Relaxed structures from a DFT study of CH3NCH2 adsorbed on N/Ti-terminated TiN(100)

They can include metastable forms and reference structures, such as a clean host or a free molecule. Learned potentials proposed many of the starting structures, and made any amorphous part.

A slab (C2H5N49Ti48), relaxed in rev-vdW-DF2 with the first 48 atoms held:
104
Lattice="10.7848 0 0 -4.148 9.9552 0 0 0 22.5" pbc="T T F"
N 0.01 0 6
Ti 2.084 0.415 6
N 4.158 0.83 6
Ti 6.232 1.244 6
N 8.306 1.659 6
Ti -0.405 2.074 6
N 1.669 2.489 6
Ti 3.743 2.904 6
N 5.817 3.318 6
Ti 7.891 3.733 6
N -0.82 4.148 6
Ti 1.254 4.563 6
N 3.328 4.978 6
Ti 5.402 5.392 6
N 7.476 5.807 6
Ti -1.234 6.222 6
N 0.84 6.637 6
Ti 2.914 7.052 6
N 4.988 7.466 6
Ti 7.062 7.881 6
N -1.649 8.296 6
Ti 0.425 8.711 6
N 2.499 9.126 6
Ti 4.573 9.54 6
Ti 0.01 0 8.115
N 2.084 0.415 8.115
Ti 4.158 0.83 8.115
N 6.232 1.244 8.115
Ti 8.306 1.659 8.115
N -0.405 2.074 8.115
Ti 1.669 2.489 8.115
N 3.743 2.904 8.115
Ti 5.817 3.318 8.115
N 7.891 3.733 8.115
Ti -0.82 4.148 8.115
N 1.254 4.563 8.115
Ti 3.328 4.978 8.115
N 5.402 5.392 8.115
Ti 7.476 5.807 8.115
N -1.234 6.222 8.115
Ti 0.84 6.637 8.115
N 2.914 7.052 8.115
Ti 4.988 7.466 8.115
N 7.062 7.881 8.115
Ti -1.649 8.296 8.115
N 0.425 8.711 8.115
Ti 2.499 9.126 8.115
N 4.573 9.54 8.115
N 0.01 0 10.241
Ti 2.083 0.442 10.232
N 4.155 0.832 10.245
Ti 6.225 1.239 10.219
N 8.31 1.661 10.244
Ti -0.379 2.084 10.232
N 1.669 2.488 10.242
Ti 3.717 2.894 10.235
N 5.813 3.317 10.244
Ti 7.898 3.739 10.219
N -0.817 4.146 10.245
Ti 1.256 4.535 10.236
N 3.329 4.978 10.24
Ti 5.407 5.396 10.22
N 7.478 5.806 10.241
Ti -1.237 6.214 10.219
N 0.84 6.633 10.244
Ti 2.915 7.058 10.22
N 4.988 7.466 10.241
Ti 7.061 7.874 10.219
N -1.65 8.3 10.245
Ti 0.427 8.72 10.219
N 2.497 9.126 10.241
Ti 4.566 9.537 10.219
Ti 4.159 0.826 12.239
Ti 8.303 1.658 12.234
Ti 5.821 3.318 12.232
Ti -0.824 4.148 12.239
Ti 3.333 4.984 12.23
Ti 7.477 5.807 12.236
Ti 0.838 6.641 12.232
Ti 4.988 7.467 12.234
Ti -1.649 8.293 12.234
Ti 2.498 9.127 12.236
Ti -4.141 9.95 12.227
N 2.083 0.399 12.377
N 6.234 1.245 12.388
N -0.419 2.068 12.377
Ti 1.671 2.492 12.359
N 3.759 2.911 12.379
N 7.891 3.732 12.388
N 1.254 4.581 12.379
N 5.403 5.393 12.389
N -1.234 6.224 12.388
N 2.914 7.053 12.389
N 7.061 7.881 12.388
N 0.424 8.71 12.388
N 4.573 9.54 12.388
N 1.685 2.527 14.592
H 0.508 0.861 14.875
H 3.478 3.548 14.944
H 2.015 4.564 14.943
C 1.079 1.671 15.337
C 2.424 3.591 15.261
H 1.112 1.725 16.433
H 2.367 3.512 16.359

A slab (C2H5N49Ti48), relaxed in rev-vdW-DF2 with the first 48 atoms held:
104
Lattice="10.7848 0 0 -4.148 9.9552 0 0 0 22.5" pbc="T T F"
N 0.01 0 6
Ti 2.084 0.415 6
N 4.158 0.83 6
Ti 6.232 1.244 6
N 8.306 1.659 6
Ti -0.405 2.074 6
N 1.669 2.489 6
Ti 3.743 2.904 6
N 5.817 3.318 6
Ti 7.891 3.733 6
N -0.82 4.148 6
Ti 1.254 4.563 6
N 3.328 4.978 6
Ti 5.402 5.392 6
N 7.476 5.807 6
Ti -1.234 6.222 6
N 0.84 6.637 6
Ti 2.914 7.052 6
N 4.988 7.466 6
Ti 7.062 7.881 6
N -1.649 8.296 6
Ti 0.425 8.711 6
N 2.499 9.126 6
Ti 4.573 9.54 6
Ti 0.01 0 8.115
N 2.084 0.415 8.115
Ti 4.158 0.83 8.115
N 6.232 1.244 8.115
Ti 8.306 1.659 8.115
N -0.405 2.074 8.115
Ti 1.669 2.489 8.115
N 3.743 2.904 8.115
Ti 5.817 3.318 8.115
N 7.891 3.733 8.115
Ti -0.82 4.148 8.115
N 1.254 4.563 8.115
Ti 3.328 4.978 8.115
N 5.402 5.392 8.115
Ti 7.476 5.807 8.115
N -1.234 6.222 8.115
Ti 0.84 6.637 8.115
N 2.914 7.052 8.115
Ti 4.988 7.466 8.115
N 7.062 7.881 8.115
Ti -1.649 8.296 8.115
N 0.425 8.711 8.115
Ti 2.499 9.126 8.115
N 4.573 9.54 8.115
N 0.01 0 10.241
Ti 2.091 0.418 10.219
N 4.16 0.829 10.241
Ti 6.23 1.236 10.219
N 8.306 1.655 10.245
Ti -0.404 2.081 10.219
N 1.669 2.489 10.241
Ti 3.742 2.897 10.22
N 5.817 3.323 10.244
Ti 7.894 3.742 10.219
N -0.821 4.149 10.241
Ti 1.249 4.559 10.22
N 3.328 4.977 10.24
Ti 5.401 5.42 10.235
N 7.474 5.809 10.245
Ti -1.242 6.217 10.219
N 0.843 6.638 10.244
Ti 2.94 7.061 10.236
N 4.988 7.467 10.242
Ti 7.036 7.871 10.232
N -1.653 8.295 10.245
Ti 0.432 8.716 10.219
N 2.501 9.124 10.245
Ti 4.573 9.513 10.232
Ti 0.014 0.005 12.227
Ti 4.158 0.829 12.236
Ti 8.306 1.662 12.234
Ti 1.669 2.489 12.234
Ti 5.819 3.314 12.232
Ti -0.821 4.148 12.236
Ti 3.324 4.971 12.23
Ti 7.481 5.807 12.239
Ti 0.835 6.637 12.232
Ti -1.647 8.297 12.234
Ti 2.497 9.13 12.239
N 2.084 0.416 12.388
N 6.233 1.245 12.388
N -0.404 2.074 12.388
N 3.743 2.902 12.389
N 7.891 3.731 12.388
N 1.253 4.562 12.389
N 5.402 5.375 12.379
N -1.234 6.223 12.388
N 2.897 7.045 12.379
Ti 4.986 7.463 12.359
N 7.076 7.888 12.377
N 0.423 8.71 12.388
N 4.573 9.556 12.377
N 4.961 7.435 14.592
H 4.699 5.389 14.945
H 3.203 6.355 14.941
H 6.061 9.153 14.875
C 4.258 6.348 15.261
C 5.526 8.319 15.337
H 4.308 6.431 16.359
H 5.489 8.268 16.434

A slab (C2H5N49Ti48), relaxed in rev-vdW-DF2 with the first 48 atoms held:
104
Lattice="10.7848 0 0 -4.148 9.9552 0 0 0 22.5" pbc="T T F"
N 0.01 0 6
Ti 2.084 0.415 6
N 4.158 0.83 6
Ti 6.232 1.244 6
N 8.306 1.659 6
Ti -0.405 2.074 6
N 1.669 2.489 6
Ti 3.743 2.904 6
N 5.817 3.318 6
Ti 7.891 3.733 6
N -0.82 4.148 6
Ti 1.254 4.563 6
N 3.328 4.978 6
Ti 5.402 5.392 6
N 7.476 5.807 6
Ti -1.234 6.222 6
N 0.84 6.637 6
Ti 2.914 7.052 6
N 4.988 7.466 6
Ti 7.062 7.881 6
N -1.649 8.296 6
Ti 0.425 8.711 6
N 2.499 9.126 6
Ti 4.573 9.54 6
Ti 0.01 0 8.115
N 2.084 0.415 8.115
Ti 4.158 0.83 8.115
N 6.232 1.244 8.115
Ti 8.306 1.659 8.115
N -0.405 2.074 8.115
Ti 1.669 2.489 8.115
N 3.743 2.904 8.115
Ti 5.817 3.318 8.115
N 7.891 3.733 8.115
Ti -0.82 4.148 8.115
N 1.254 4.563 8.115
Ti 3.328 4.978 8.115
N 5.402 5.392 8.115
Ti 7.476 5.807 8.115
N -1.234 6.222 8.115
Ti 0.84 6.637 8.115
N 2.914 7.052 8.115
Ti 4.988 7.466 8.115
N 7.062 7.881 8.115
Ti -1.649 8.296 8.115
N 0.425 8.711 8.115
Ti 2.499 9.126 8.115
N 4.573 9.54 8.115
N 0.01 0 10.24
Ti 2.081 0.409 10.217
N 4.158 0.825 10.245
Ti 6.233 1.25 10.221
N 8.306 1.659 10.242
Ti -0.407 2.069 10.221
N 1.669 2.494 10.243
Ti 3.746 2.911 10.219
N 5.817 3.318 10.241
Ti 7.887 3.73 10.221
N -0.819 4.149 10.246
Ti 1.254 4.591 10.235
N 3.327 4.979 10.239
Ti 5.397 5.387 10.219
N 7.481 5.809 10.245
Ti -1.209 6.231 10.232
N 0.839 6.637 10.242
Ti 2.888 7.041 10.235
N 4.983 7.465 10.243
Ti 7.066 7.886 10.217
N -1.648 8.295 10.24
Ti 0.426 8.684 10.232
N 2.498 9.124 10.246
Ti 4.576 9.544 10.221
Ti 0.009 0 12.235
Ti 4.158 0.832 12.234
Ti 8.307 1.659 12.236
Ti 1.668 2.485 12.231
Ti 5.819 3.317 12.236
Ti -0.824 4.146 12.237
Ti 3.335 4.973 12.232
Ti 7.474 5.806 12.234
Ti 4.991 7.469 12.231
Ti -1.654 8.3 12.229
Ti 2.499 9.13 12.237
N 2.083 0.416 12.387
N 6.232 1.244 12.389
N -0.405 2.074 12.389
N 3.744 2.901 12.389
N 7.892 3.733 12.389
N 1.259 4.546 12.378
N 5.405 5.393 12.389
N -1.249 6.22 12.376
Ti 0.842 6.635 12.36
N 2.93 7.054 12.378
N 7.06 7.882 12.387
N 0.421 8.725 12.377
N 4.573 9.54 12.389
N 0.863 6.613 14.589
H 1.948 4.857 14.942
H 2.91 6.356 14.949
H -0.859 7.709 14.869
C 1.95 5.912 15.262
C -0.024 7.176 15.333
H 1.864 5.961 16.36
H 0.024 7.138 16.43

A slab (C2H5N49Ti48), relaxed in rev-vdW-DF2 with the first 48 atoms held:
104
Lattice="10.7848 0 0 -4.148 9.9552 0 0 0 22.5" pbc="T T F"
N 0.01 0 6
Ti 2.084 0.415 6
N 4.158 0.83 6
Ti 6.232 1.244 6
N 8.306 1.659 6
Ti -0.405 2.074 6
N 1.669 2.489 6
Ti 3.743 2.904 6
N 5.817 3.318 6
Ti 7.891 3.733 6
N -0.82 4.148 6
Ti 1.254 4.563 6
N 3.328 4.978 6
Ti 5.402 5.392 6
N 7.476 5.807 6
Ti -1.234 6.222 6
N 0.84 6.637 6
Ti 2.914 7.052 6
N 4.988 7.466 6
Ti 7.062 7.881 6
N -1.649 8.296 6
Ti 0.425 8.711 6
N 2.499 9.126 6
Ti 4.573 9.54 6
Ti 0.01 0 8.115
N 2.084 0.415 8.115
Ti 4.158 0.83 8.115
N 6.232 1.244 8.115
Ti 8.306 1.659 8.115
N -0.405 2.074 8.115
Ti 1.669 2.489 8.115
N 3.743 2.904 8.115
Ti 5.817 3.318 8.115
N 7.891 3.733 8.115
Ti -0.82 4.148 8.115
N 1.254 4.563 8.115
Ti 3.328 4.978 8.115
N 5.402 5.392 8.115
Ti 7.476 5.807 8.115
N -1.234 6.222 8.115
Ti 0.84 6.637 8.115
N 2.914 7.052 8.115
Ti 4.988 7.466 8.115
N 7.062 7.881 8.115
Ti -1.649 8.296 8.115
N 0.425 8.711 8.115
Ti 2.499 9.126 8.115
N 4.573 9.54 8.115
N 0.016 0.002 10.242
Ti 2.107 0.418 10.225
Ti 6.201 1.266 10.212
N 8.3 1.657 10.241
Ti -0.407 2.072 10.214
N 1.674 2.489 10.244
Ti 3.776 2.884 10.213
Ti 7.857 3.727 10.223
N -0.829 4.145 10.245
Ti 1.254 4.565 10.221
N 3.329 4.971 10.241
Ti 5.41 5.359 10.223
Ti -1.232 6.223 10.226
N 0.839 6.643 10.242
Ti 2.913 7.048 10.214
N 4.989 7.457 10.245
Ti 7.061 7.883 10.226
Ti 0.419 8.733 10.225
N 2.498 9.13 10.244
Ti 4.575 9.541 10.22
N 4.159 0.831 10.267
N 5.816 3.316 10.265
N 7.476 5.806 10.251
N -1.649 8.297 10.252
Ti 0.005 0 12.233
Ti 8.309 1.657 12.226
Ti 1.656 2.489 12.229
Ti -0.813 4.149 12.233
Ti 3.325 4.98 12.226
Ti 7.472 5.8 12.243
Ti 0.841 6.632 12.233
Ti 4.986 7.472 12.233
Ti -1.645 8.303 12.248
Ti 2.504 9.114 12.229
N 6.27 1.21 12.277
N 3.698 2.925 12.279
N 2.084 0.421 12.396
Ti 4.172 0.851 12.448
N -0.408 2.075 12.382
N 7.889 3.73 12.386
N 1.25 4.564 12.384
N 5.4 5.39 12.385
N -1.236 6.222 12.388
N 2.916 7.049 12.381
N 7.063 7.88 12.388
N 0.431 8.714 12.396
N 4.576 9.536 12.384
Ti 5.8 3.292 12.579
N 5.498 2.823 14.416
C 4.691 1.619 14.496
H 5.238 0.819 15.047
H 3.743 1.819 15.047
H 6.541 4.314 15.468
C 5.934 3.414 15.658
H 6.546 2.704 16.251
H 5.072 3.706 16.292
